Relaxed point defects in Mg7FeSi4O16 (P-1)

Each is one defect in a periodic cell, named by the atoms that it adds and removes. Nearby atoms may have rearranged, and its site needn't be the most stable one. Unless it was free, the lattice is the bulk crystal's, which may come from another functional.

One O vacancy (Fe4Mg28O63Si16, net moment 16 μB), relaxed in r2SCAN+U:
111
Lattice="9.515 -5.9744 0.0126 -9.5685 -5.9864 0.0051 9.577 11.9286 -10.2334" pbc="T T T"
Mg 9.542 2.955 -10.214
Mg 14.321 5.948 -10.219
Mg 4.794 8.931 -10.229
Mg 9.564 8.937 -10.222
O 6.092 1.456 -9.673
O 10.865 1.458 -9.67
O 6.109 7.433 -9.69
O 10.881 7.435 -9.679
Si 2.751 4.431 -9.284
O 5.902 4.449 -9.301
O 10.659 4.449 -9.252
O 1.133 4.456 -9.299
Si 7.517 4.457 -9.27
O 15.435 4.459 -9.289
Si 17.056 4.462 -9.263
Si 12.279 4.448 -9.246
O 8.207 -0.228 -8.553
O 3.45 3.133 -8.577
O 3.488 5.717 -8.58
O 8.23 5.758 -8.565
O 8.244 9.136 -8.574
O 12.965 3.14 -8.537
O 8.23 3.168 -8.547
O 13.003 5.743 -8.548
Mg 12.009 1.381 -7.973
Mg 2.414 1.461 -7.953
Mg 7.21 7.457 -7.966
Mg 7.199 1.471 -7.941
Mg 4.803 -1.516 -7.392
Mg 9.579 -1.464 -7.389
Mg 4.834 4.461 -7.408
Mg 9.556 4.523 -7.395
O 5.774 -3.227 -6.83
O 1.061 0.178 -6.779
O 5.839 0.157 -6.773
O 10.622 0.246 -6.8
O 5.797 2.748 -6.835
O 1.028 2.769 -6.837
O 5.875 6.142 -6.791
O -1.28 1.468 -6.089
Si 0.34 1.484 -6.098
O 3.493 1.454 -6.085
Si 5.114 1.461 -6.093
O 8.283 1.487 -6.073
O 13.043 1.45 -6.116
Si 14.659 1.468 -6.1
Si 9.934 1.629 -6.147
O 3.774 4.5 -5.653
O 3.715 -1.512 -5.648
O 8.529 -1.472 -5.638
O 8.55 4.524 -5.64
Fe 2.303 -2.989 -5.188
Fe 7.135 -2.984 -5.111
Mg -2.397 0 -5.103
Mg 2.37 0.003 -5.097
Mg 7.168 0.01 -5.109
Mg 11.904 0.022 -5.113
Fe 2.393 2.993 -5.121
Fe 7.173 2.982 -5.118
O 1.004 -4.478 -4.568
O 5.747 -4.505 -4.575
O 1.004 1.487 -4.581
O 5.778 1.471 -4.579
Si -5.129 -1.479 -4.131
O -3.508 -1.48 -4.144
Si -0.358 -1.461 -4.114
Si 4.399 -1.496 -4.131
O 6.021 -1.48 -4.149
Si 9.189 -1.462 -4.121
O 10.809 -1.459 -4.13
O 1.258 -1.446 -4.115
O 3.692 -0.182 -3.453
O 3.663 -6.155 -3.433
O -1.043 -2.752 -3.382
O 3.71 -2.778 -3.394
O 8.501 -2.752 -3.383
O -1.092 -0.162 -3.436
O 8.461 -0.166 -3.434
O 3.757 3.217 -3.395
Mg -0.065 -4.471 -2.822
Mg 4.695 -4.48 -2.816
Mg -0.045 1.506 -2.82
Mg 4.73 1.495 -2.828
Mg 2.32 -7.474 -2.256
Mg -2.432 -1.499 -2.265
Mg 2.337 -1.507 -2.274
Mg 7.115 -1.495 -2.268
O -3.473 -5.788 -1.661
O -3.463 -3.189 -1.657
O 6.083 -3.187 -1.655
O 1.323 0.2 -1.662
O 1.284 -9.163 -1.639
O 1.295 -5.79 -1.647
O 6.063 -5.783 -1.649
O 1.308 -3.19 -1.647
Si -7.526 -4.493 -0.953
Si -2.758 -4.49 -0.955
O -5.908 -4.496 -0.926
O -1.14 -4.488 -0.924
Si 2.012 -4.492 -0.945
O 3.63 -4.494 -0.918
Si 6.785 -4.488 -0.947
O 8.404 -4.48 -0.916
O 3.447 -1.503 -0.554
O -1.349 -7.476 -0.532
O 3.404 -7.48 -0.514
O -1.33 -1.489 -0.541
Mg -4.788 -5.997 -0.013
Mg -0.025 -5.98 0.002
Mg 4.765 -2.997 0.003
Mg 0.003 -0.001 -0.005

One interstitial H atom (Fe2HMg14O32Si8, net moment 9 μB), relaxed in r2SCAN+U with the lattice free:
57
Lattice="-4.7384 0.0364 10.2234 -9.4754 6.0351 10.21 -14.2809 0.0185 10.2061" pbc="T T T"
O -3.766 0.306 3.351
Si -4.424 1.576 4.112
Mg -7.112 0.033 5.123
O -5.777 3.252 6.805
Mg -4.785 1.541 7.39
O -8.177 0.232 8.544
O -8.167 2.83 8.55
O -10.619 1.519 9.27
Si -7.465 1.528 9.254
O -5.847 1.529 9.283
Mg -9.492 3.025 10.202
O -12.946 1.498 10.728
O -8.177 1.525 10.749
Si -11.506 4.528 11.176
O -10.805 3.214 11.863
O -10.786 5.827 11.877
Mg -11.853 1.502 12.436
Mg -7.091 1.543 12.475
Mg -14.166 4.544 13.017
O -13.314 2.661 13.459
O -13.165 0.133 13.702
H -12.264 4.402 13.96
Si -13.933 1.436 14.321
O -15.551 1.461 14.357
O -10.794 1.618 14.359
O -15.207 4.565 14.789
Fe -11.92 3.194 15.102
Fe -16.613 3.05 15.321
Mg -11.86 6.043 15.287
O -18.027 1.53 15.828
O -13.21 1.604 15.807
O -17.689 4.574 16.345
Si -14.564 4.575 16.313
O -12.938 4.573 16.316
O -15.247 3.285 17.046
O -15.279 5.884 16.984
Mg -14.271 1.566 17.602
Mg -21.408 4.535 18.152
Mg -16.638 4.553 18.178
O -17.692 0.25 18.744
O -17.679 2.853 18.76
Si -16.976 1.544 19.454
O -20.304 4.556 19.872
O -15.543 4.569 19.894
Mg -18.995 3.047 20.434
Mg -18.98 6.059 20.417
Mg -14.212 6.063 20.413
O -22.64 4.556 21.328
Si -21.021 4.552 21.368
O -17.864 4.563 21.354
O -20.332 3.247 22.071
O -20.31 5.85 22.076
Mg -23.685 4.566 23.222
O -22.711 2.911 23.838
O -24.636 4.588 25.033
Si -24.049 4.596 26.563
O -24.781 5.912 27.206
